Relaxed structures from a DFT study of interstitial B at the 1/2⟨111⟩ 71° mixed dislocation in Mo (Im-3m)

They can include metastable forms and reference structures, such as a clean host or a free molecule. Learned potentials proposed many of the starting structures, and made any amorphous part.

The defect in the dipole's cell (BMo609), relaxed in PBEsol with the first 417 atoms held:
610
Lattice="37.2058 0 -0.4518 1.2365 31.0146 0.4354 0 0 8.1315" pbc="T T T"
Mo 36.503 13.11 -0.17
Mo 28.993 4.07 -0.117
Mo 36.82 4.25 -0.085
Mo 21.181 4.267 -0.144
Mo 25.13 6.333 -0.12
Mo 32.86 6.316 -0.112
Mo 17.371 6.608 -0.111
Mo 28.992 8.49 -0.117
Mo 36.648 8.634 -0.127
Mo 21.357 8.67 -0.1
Mo 32.789 10.741 -0.128
Mo 25.204 10.775 -0.101
Mo 28.992 12.929 -0.115
Mo 21.506 13.174 -0.055
Mo 13.905 9.036 0.001
Mo 17.725 11.089 -0.047
Mo 14.124 13.567 0.037
Mo 17.855 15.637 0.018
Mo 10.41 11.468 0.111
Mo 10.399 15.875 0.106
Mo 6.924 9.01 0.228
Mo 6.688 13.537 0.182
Mo 2.95 15.581 0.2
Mo 3.434 6.584 0.337
Mo 3.089 11.046 0.273
Mo 3.693 2.279 0.429
Mo 7.634 4.643 0.438
Mo 7.77 0.3 0.521
Mo 15.705 0.194 0.643
Mo 11.747 2.535 0.604
Mo 19.779 2.158 0.719
Mo 15.888 4.507 0.737
Mo 11.963 6.821 0.708
Mo 35.569 2.031 0.842
Mo 31.592 4.093 0.797
Mo 23.794 4.17 0.767
Mo 27.705 6.286 0.785
Mo 35.445 6.386 0.794
Mo 19.969 6.503 0.786
Mo 31.546 8.502 0.784
Mo 23.896 8.584 0.795
Mo 16.336 8.886 0.841
Mo 27.727 10.72 0.792
Mo 35.31 10.815 0.764
Mo 20.198 10.967 0.831
Mo 31.505 12.939 0.774
Mo 23.987 13.062 0.827
Mo 16.582 13.432 0.902
Mo 20.321 15.509 0.894
Mo 5.072 28.987 0.946
Mo 9.275 9.206 1.041
Mo 12.848 11.391 0.952
Mo 9.16 13.642 1.036
Mo 12.898 15.846 0.98
Mo 16.654 17.957 0.961
Mo 9.136 18.08 1.014
Mo 5.331 20.204 1.024
Mo 12.914 20.298 0.997
Mo 16.745 22.435 0.993
Mo 9.094 22.517 1.004
Mo 5.196 24.632 0.994
Mo 12.935 24.733 1.003
Mo 16.847 26.849 1.021
Mo 9.049 26.926 0.991
Mo 12.955 29.146 1.013
Mo 5.542 11.198 1.137
Mo 5.418 15.718 1.07
Mo 6.079 6.699 1.244
Mo 1.978 8.735 1.219
Mo 1.771 13.242 1.159
Mo 2.253 4.361 1.279
Mo 2.436 0.066 1.365
Mo 6.379 2.417 1.367
Mo 10.411 0.344 1.469
Mo 10.405 4.759 1.465
Mo 18.37 0.067 1.57
Mo 22.428 2.039 1.639
Mo 14.434 2.425 1.569
Mo 37.691 15.438 1.589
Mo 26.396 4.1 1.68
Mo 34.199 4.157 1.712
Mo 18.549 4.379 1.656
Mo 30.28 6.28 1.691
Mo 22.553 6.41 1.687
Mo 14.726 6.717 1.691
Mo 26.442 8.519 1.693
Mo 34.1 8.553 1.686
Mo 18.83 8.77 1.719
Mo 30.258 10.707 1.687
Mo 22.694 10.862 1.719
Mo 26.483 12.975 1.71
Mo 34.012 13.005 1.66
Mo 15.277 11.234 1.798
Mo 19.039 13.299 1.776
Mo 22.786 15.382 1.77
Mo 19.135 17.845 1.843
Mo 11.562 9.219 1.891
Mo 11.65 13.653 1.893
Mo 7.902 15.827 1.942
Mo 15.384 15.757 1.855
Mo 11.649 18.09 1.903
Mo 15.437 20.244 1.889
Mo 7.852 20.278 1.916
Mo 19.283 22.349 1.888
Mo 3.993 22.384 1.915
Mo 11.648 22.529 1.905
Mo 7.78 24.703 1.9
Mo 15.511 24.686 1.909
Mo 3.821 26.769 1.873
Mo 19.46 26.752 1.932
Mo 11.648 26.949 1.905
Mo 7.714 29.086 1.871
Mo 15.577 29.082 1.937
Mo 7.973 11.368 1.982
Mo 4.231 13.387 2.03
Mo 4.138 17.908 1.959
Mo 0.83 6.478 2.149
Mo 4.482 8.855 2.097
Mo 0.609 10.919 2.105
Mo 1.02 2.149 2.216
Mo 4.919 4.491 2.198
Mo 8.834 6.815 2.218
Mo 5.109 0.192 2.293
Mo 9.07 2.532 2.331
Mo 13.05 0.301 2.416
Mo 17.114 2.289 2.507
Mo 13.177 4.653 2.495
Mo 36.503 13.11 2.54
Mo 28.993 4.07 2.593
Mo 36.82 4.25 2.625
Mo 21.181 4.267 2.567
Mo 25.13 6.333 2.59
Mo 32.86 6.316 2.599
Mo 17.371 6.608 2.6
Mo 28.992 8.49 2.594
Mo 36.648 8.634 2.584
Mo 21.357 8.67 2.61
Mo 32.789 10.741 2.583
Mo 25.204 10.775 2.61
Mo 28.992 12.929 2.596
Mo 13.905 9.036 2.712
Mo 17.725 11.089 2.663
Mo 21.506 13.174 2.656
Mo 14.124 13.567 2.748
Mo 17.855 15.637 2.729
Mo 10.41 11.467 2.822
Mo 10.399 15.875 2.816
Mo 6.629 18.014 2.839
Mo 14.158 18.044 2.789
Mo 17.947 20.157 2.78
Mo 10.383 20.311 2.812
Mo 6.541 22.465 2.813
Mo 14.199 22.5 2.805
Mo 18.088 24.609 2.811
Mo 10.36 24.739 2.807
Mo 6.441 26.862 2.786
Mo 14.244 26.919 2.819
Mo 10.339 29.147 2.796
Mo 6.924 9.01 2.939
Mo 6.688 13.537 2.893
Mo 2.95 15.581 2.911
Mo 18.212 28.98 2.86
Mo 3.434 6.584 3.047
Mo 3.089 11.046 2.983
Mo 3.693 2.279 3.139
Mo 7.634 4.643 3.148
Mo 7.77 0.3 3.232
Mo 11.747 2.535 3.315
Mo 15.705 0.194 3.353
Mo 19.779 2.158 3.43
Mo 15.888 4.507 3.448
Mo 11.963 6.821 3.419
Mo 31.592 4.093 3.508
Mo 23.794 4.17 3.477
Mo 27.705 6.286 3.495
Mo 35.445 6.386 3.505
Mo 19.969 6.503 3.497
Mo 31.546 8.502 3.495
Mo 23.896 8.584 3.505
Mo 27.727 10.72 3.502
Mo 35.31 10.815 3.475
Mo 20.198 10.967 3.542
Mo 31.505 12.939 3.485
Mo 23.987 13.062 3.537
Mo 35.569 2.031 3.553
Mo 16.336 8.886 3.552
Mo 16.582 13.432 3.612
Mo 20.321 15.509 3.605
Mo 12.848 11.391 3.662
Mo 9.16 13.642 3.746
Mo 12.898 15.846 3.691
Mo 16.654 17.957 3.672
Mo 9.136 18.08 3.725
Mo 5.331 20.204 3.735
Mo 12.914 20.298 3.707
Mo 16.745 22.435 3.704
Mo 9.094 22.517 3.714
Mo 5.196 24.632 3.704
Mo 12.935 24.733 3.714
Mo 16.847 26.849 3.732
Mo 9.049 26.926 3.701
Mo 5.072 28.987 3.657
Mo 12.955 29.146 3.724
Mo 9.274 9.205 3.752
Mo 5.542 11.198 3.848
Mo 5.418 15.718 3.78
Mo 1.978 8.735 3.929
Mo 1.771 13.242 3.869
Mo 2.253 4.361 3.99
Mo 6.079 6.699 3.954
Mo 2.436 0.066 4.075
Mo 6.379 2.417 4.078
Mo 10.411 0.344 4.179
Mo 10.405 4.759 4.176
Mo 18.37 0.067 4.28
Mo 22.428 2.039 4.349
Mo 14.434 2.425 4.279
Mo 37.691 15.438 4.299
Mo 26.396 4.1 4.39
Mo 34.199 4.157 4.423
Mo 18.549 4.379 4.367
Mo 30.28 6.28 4.402
Mo 22.553 6.41 4.398
Mo 14.726 6.717 4.402
Mo 26.442 8.519 4.404
Mo 34.1 8.553 4.396
Mo 18.83 8.77 4.429
Mo 30.258 10.707 4.397
Mo 22.694 10.862 4.429
Mo 26.483 12.975 4.42
Mo 34.012 13.005 4.37
Mo 15.277 11.234 4.509
Mo 19.039 13.299 4.487
Mo 22.786 15.382 4.48
Mo 11.562 9.219 4.602
Mo 11.65 13.653 4.603
Mo 15.384 15.757 4.565
Mo 19.135 17.845 4.553
Mo 11.649 18.09 4.613
Mo 15.437 20.244 4.6
Mo 7.852 20.278 4.627
Mo 19.283 22.349 4.599
Mo 3.993 22.384 4.626
Mo 11.648 22.529 4.616
Mo 7.78 24.703 4.61
Mo 15.511 24.686 4.619
Mo 3.821 26.769 4.584
Mo 19.46 26.752 4.642
Mo 11.648 26.949 4.616
Mo 7.714 29.086 4.581
Mo 15.577 29.082 4.647
Mo 7.973 11.368 4.693
Mo 4.231 13.387 4.741
Mo 7.902 15.827 4.653
Mo 4.138 17.908 4.669
Mo 4.482 8.855 4.808
Mo 0.609 10.919 4.816
Mo 1.02 2.149 4.926
Mo 4.919 4.491 4.909
Mo 0.83 6.478 4.86
Mo 8.834 6.815 4.928
Mo 5.109 0.192 5.004
Mo 9.07 2.532 5.041
Mo 13.05 0.301 5.126
Mo 17.114 2.289 5.218
Mo 13.177 4.653 5.205
Mo 28.993 4.07 5.304
Mo 36.82 4.25 5.336
Mo 21.181 4.267 5.277
Mo 25.13 6.333 5.301
Mo 32.86 6.316 5.309
Mo 17.371 6.608 5.31
Mo 28.992 8.49 5.304
Mo 36.648 8.634 5.294
Mo 21.357 8.67 5.321
Mo 32.788 10.741 5.293
Mo 25.204 10.775 5.32
Mo 28.992 12.929 5.307
Mo 36.503 13.11 5.251
Mo 13.905 9.036 5.422
Mo 17.725 11.089 5.374
Mo 21.506 13.174 5.366
Mo 17.855 15.637 5.439
Mo 10.41 11.467 5.532
Mo 14.124 13.567 5.459
Mo 10.399 15.875 5.527
Mo 14.158 18.044 5.5
Mo 17.947 20.157 5.49
Mo 10.383 20.311 5.522
Mo 6.541 22.465 5.524
Mo 14.199 22.5 5.516
Mo 18.088 24.609 5.522
Mo 10.36 24.739 5.518
Mo 6.441 26.862 5.497
Mo 14.244 26.919 5.529
Mo 10.339 29.147 5.507
Mo 6.924 9.01 5.649
Mo 6.688 13.537 5.603
Mo 2.95 15.581 5.621
Mo 6.629 18.014 5.55
Mo 18.212 28.98 5.57
Mo 3.089 11.046 5.694
Mo 3.693 2.279 5.85
Mo 3.434 6.584 5.758
Mo 7.77 0.3 5.942
Mo 7.634 4.642 5.859
Mo 11.747 2.535 6.025
Mo 15.705 0.194 6.064
Mo 19.779 2.158 6.14
Mo 11.963 6.821 6.129
Mo 31.592 4.093 6.218
Mo 23.794 4.17 6.188
Mo 15.888 4.507 6.158
Mo 27.705 6.286 6.206
Mo 35.445 6.386 6.215
Mo 19.969 6.503 6.207
Mo 31.546 8.502 6.205
Mo 23.896 8.584 6.216
Mo 27.727 10.72 6.213
Mo 35.31 10.815 6.185
Mo 31.505 12.939 6.195
Mo 23.987 13.062 6.248
Mo 35.569 2.031 6.263
Mo 16.336 8.886 6.262
Mo 20.198 10.967 6.252
Mo 16.582 13.432 6.323
Mo 20.321 15.509 6.315
Mo 12.848 11.39 6.373
Mo 12.898 15.846 6.401
Mo 16.654 17.957 6.382
Mo 9.136 18.08 6.435
Mo 5.331 20.204 6.445
Mo 12.914 20.298 6.418
Mo 16.745 22.435 6.415
Mo 9.094 22.517 6.425
Mo 5.196 24.632 6.415
Mo 12.935 24.733 6.424
Mo 16.847 26.849 6.442
Mo 9.049 26.926 6.412
Mo 5.072 28.987 6.367
Mo 12.955 29.146 6.434
Mo 9.274 9.206 6.463
Mo 9.16 13.642 6.457
Mo 5.418 15.718 6.491
Mo 1.978 8.735 6.64
Mo 5.542 11.198 6.558
Mo 1.771 13.242 6.58
Mo 2.253 4.361 6.7
Mo 6.079 6.699 6.665
Mo 2.436 0.066 6.786
Mo 6.379 2.417 6.789
Mo 10.411 0.344 6.89
Mo 10.405 4.758 6.887
Mo 18.37 0.067 6.991
Mo 14.434 2.425 6.99
Mo 37.691 15.438 7.009
Mo 22.428 2.039 7.06
Mo 26.396 4.1 7.101
Mo 34.199 4.157 7.134
Mo 18.549 4.379 7.078
Mo 30.28 6.28 7.113
Mo 22.553 6.41 7.109
Mo 14.726 6.717 7.113
Mo 26.442 8.519 7.115
Mo 34.1 8.553 7.107
Mo 18.83 8.77 7.14
Mo 30.258 10.707 7.108
Mo 22.694 10.862 7.14
Mo 26.483 12.975 7.131
Mo 34.012 13.005 7.081
Mo 15.277 11.234 7.22
Mo 19.039 13.299 7.198
Mo 22.786 15.382 7.191
Mo 11.562 9.219 7.313
Mo 11.65 13.653 7.314
Mo 15.384 15.757 7.276
Mo 19.135 17.845 7.264
Mo 11.649 18.09 7.324
Mo 15.437 20.244 7.311
Mo 7.852 20.278 7.338
Mo 19.283 22.349 7.31
Mo 3.993 22.384 7.337
Mo 11.648 22.529 7.327
Mo 7.78 24.703 7.321
Mo 15.511 24.686 7.33
Mo 3.821 26.769 7.295
Mo 11.648 26.949 7.327
Mo 7.714 29.086 7.292
Mo 7.973 11.368 7.404
Mo 7.902 15.827 7.364
Mo 4.138 17.908 7.38
Mo 19.46 26.752 7.353
Mo 15.577 29.082 7.358
Mo 4.482 8.855 7.519
Mo 0.609 10.919 7.527
Mo 4.231 13.387 7.452
Mo 1.02 2.149 7.637
Mo 4.919 4.491 7.62
Mo 0.83 6.478 7.571
Mo 8.834 6.815 7.639
Mo 5.109 0.192 7.715
Mo 13.05 0.301 7.837
Mo 9.07 2.532 7.752
Mo 17.114 2.289 7.929
Mo 13.177 4.653 7.916
Mo 14.158 18.044 8.211
Mo 17.947 20.157 8.201
Mo 10.383 20.311 8.233
Mo 6.541 22.465 8.235
Mo 14.199 22.5 8.227
Mo 18.088 24.609 8.233
Mo 10.36 24.739 8.229
Mo 6.441 26.862 8.208
Mo 14.244 26.919 8.24
Mo 10.339 29.147 8.218
Mo 6.629 18.014 8.261
Mo 18.212 28.98 8.281
Mo 32.738 15.192 -0.155
Mo 25.065 1.937 -0.147
Mo 32.925 1.933 -0.084
Mo 25.258 15.262 -0.065
Mo 21.602 17.718 0.014
Mo 25.359 19.782 -0.002
Mo 21.802 22.246 0.076
Mo 25.847 24.299 0.109
Mo 22.083 26.643 0.14
Mo 26.198 28.601 0.23
Mo 22.27 30.954 0.221
B 30.233 23.807 0.326
Mo 30.235 26.151 0.322
Mo 30.23 30.667 0.319
Mo 34.27 28.608 0.411
Mo 38.206 30.954 0.421
Mo 34.626 24.318 0.531
Mo 35.106 19.815 0.644
Mo 35.221 15.3 0.718
Mo 31.396 21.816 0.727
Mo 27.686 1.872 0.776
Mo 27.743 15.173 0.809
Mo 31.48 17.379 0.751
Mo 27.791 19.626 0.844
Mo 24.059 17.583 0.889
Mo 20.44 20.049 0.96
Mo 24.286 22.127 0.962
Mo 1.466 22.281 1.015
Mo 20.664 24.515 1.008
Mo 1.191 26.661 0.953
Mo 1.666 17.774 1.081
Mo 24.733 26.516 1.073
Mo 20.858 28.863 1.072
Mo 28.893 28.484 1.195
Mo 24.935 30.828 1.15
Mo 28.336 24.196 1.254
Mo 33.018 26.375 1.312
Mo 32.869 30.716 1.261
Mo 37.222 24.435 1.438
Mo 36.954 28.744 1.35
Mo 37.556 19.969 1.51
Mo 33.745 22.009 1.544
Mo 33.952 17.48 1.604
Mo 30.301 1.872 1.701
Mo 30.241 15.145 1.683
Mo 30.23 19.558 1.678
Mo 26.518 17.452 1.755
Mo 22.91 19.925 1.842
Mo 26.709 21.959 1.81
Mo 23.244 24.411 1.915
Mo 23.519 28.737 2
Mo 27.41 26.421 2.063
Mo 31.558 28.469 2.148
Mo 27.592 30.719 2.089
Mo 31.705 24.212 2.189
Mo 35.533 30.829 2.201
Mo 35.737 26.534 2.289
Mo 36.175 22.159 2.391
Mo 36.411 17.629 2.466
Mo 32.671 19.651 2.506
Mo 25.066 1.937 2.564
Mo 32.925 1.932 2.625
Mo 32.737 15.192 2.556
Mo 25.258 15.261 2.645
Mo 28.993 17.367 2.608
Mo 29.079 21.81 2.624
Mo 21.601 17.717 2.724
Mo 25.357 19.776 2.711
Mo 2.419 28.872 2.732
Mo 2.83 20.097 2.843
Mo 21.8 22.246 2.789
Mo 2.611 24.541 2.795
Mo 25.833 24.299 2.866
Mo 22.083 26.643 2.853
Mo 22.269 30.955 2.932
Mo 30.193 26.266 3.036
Mo 26.197 28.604 2.951
Mo 30.23 30.674 3.028
Mo 34.264 28.603 3.111
Mo 38.206 30.954 3.132
Mo 34.57 24.319 3.23
Mo 35.222 15.299 3.428
Mo 35.103 19.813 3.355
Mo 31.384 21.808 3.447
Mo 27.686 1.873 3.487
Mo 27.743 15.172 3.52
Mo 31.481 17.377 3.463
Mo 24.061 17.585 3.6
Mo 27.795 19.631 3.552
Mo 20.439 20.049 3.67
Mo 24.289 22.126 3.673
Mo 1.466 22.28 3.726
Mo 20.663 24.516 3.719
Mo 1.189 26.661 3.662
Mo 1.665 17.775 3.792
Mo 24.731 26.522 3.786
Mo 20.858 28.863 3.783
Mo 28.649 24.207 3.875
Mo 28.896 28.484 3.915
Mo 24.935 30.828 3.863
Mo 33.016 26.367 4.008
Mo 32.867 30.715 3.969
Mo 37.229 24.435 4.141
Mo 36.955 28.747 4.06
Mo 37.559 19.967 4.219
Mo 33.951 17.479 4.314
Mo 33.735 22 4.257
Mo 30.3 1.871 4.412
Mo 30.241 15.146 4.393
Mo 30.232 19.557 4.388
Mo 26.519 17.45 4.466
Mo 26.719 21.973 4.511
Mo 22.909 19.924 4.554
Mo 23.247 24.411 4.632
Mo 23.52 28.738 4.712
Mo 27.454 26.356 4.768
Mo 27.595 30.714 4.802
Mo 31.833 24.215 4.906
Mo 31.568 28.487 4.857
Mo 35.532 30.828 4.91
Mo 35.743 26.537 4.987
Mo 36.175 22.157 5.097
Mo 36.41 17.629 5.177
Mo 32.668 19.652 5.224
Mo 25.065 1.937 5.275
Mo 32.924 1.932 5.336
Mo 32.739 15.192 5.266
Mo 28.991 17.367 5.319
Mo 29.063 21.798 5.331
Mo 25.257 15.261 5.356
Mo 21.602 17.719 5.434
Mo 25.36 19.779 5.419
Mo 2.418 28.872 5.442
Mo 21.802 22.245 5.498
Mo 25.906 24.301 5.542
Mo 2.613 24.541 5.507
Mo 2.83 20.097 5.555
Mo 22.085 26.644 5.562
Mo 22.27 30.954 5.642
Mo 30.276 26.269 5.739
Mo 26.205 28.596 5.661
Mo 30.23 30.674 5.743
Mo 34.27 28.611 5.821
Mo 38.207 30.955 5.842
Mo 34.639 24.318 5.908
Mo 35.222 15.3 6.139
Mo 35.107 19.811 6.063
Mo 27.685 1.873 6.197
Mo 27.744 15.173 6.23
Mo 31.479 17.378 6.173
Mo 31.369 21.824 6.153
Mo 24.06 17.585 6.311
Mo 27.792 19.632 6.27
Mo 20.439 20.049 6.381
Mo 24.291 22.129 6.379
Mo 1.467 22.281 6.435
Mo 20.666 24.516 6.43
Mo 1.191 26.66 6.372
Mo 1.666 17.774 6.502
Mo 24.737 26.518 6.484
Mo 20.857 28.863 6.494
Mo 28.788 24.211 6.59
Mo 28.905 28.467 6.625
Mo 24.934 30.828 6.572
Mo 33.06 26.429 6.712
Mo 32.871 30.72 6.682
Mo 36.956 28.745 6.772
Mo 37.558 19.968 6.931
Mo 37.231 24.435 6.857
Mo 33.953 17.481 7.024
Mo 33.746 21.984 6.959
Mo 30.3 1.871 7.123
Mo 30.241 15.146 7.104
Mo 30.233 19.559 7.098
Mo 26.518 17.451 7.175
Mo 26.713 21.986 7.227
Mo 22.912 19.926 7.263
Mo 23.254 24.411 7.334
Mo 23.52 28.735 7.422
Mo 32.13 24.205 7.531
Mo 27.451 26.365 7.464
Mo 27.593 30.715 7.51
Mo 31.57 28.487 7.578
Mo 35.532 30.829 7.622
Mo 35.741 26.532 7.7
Mo 36.179 22.157 7.808
Mo 36.412 17.627 7.888
Mo 32.673 19.646 7.931
Mo 28.992 17.368 8.03
Mo 29.06 21.813 8.051
Mo 2.613 24.541 8.217
Mo 2.419 28.872 8.153
Mo 2.83 20.097 8.265
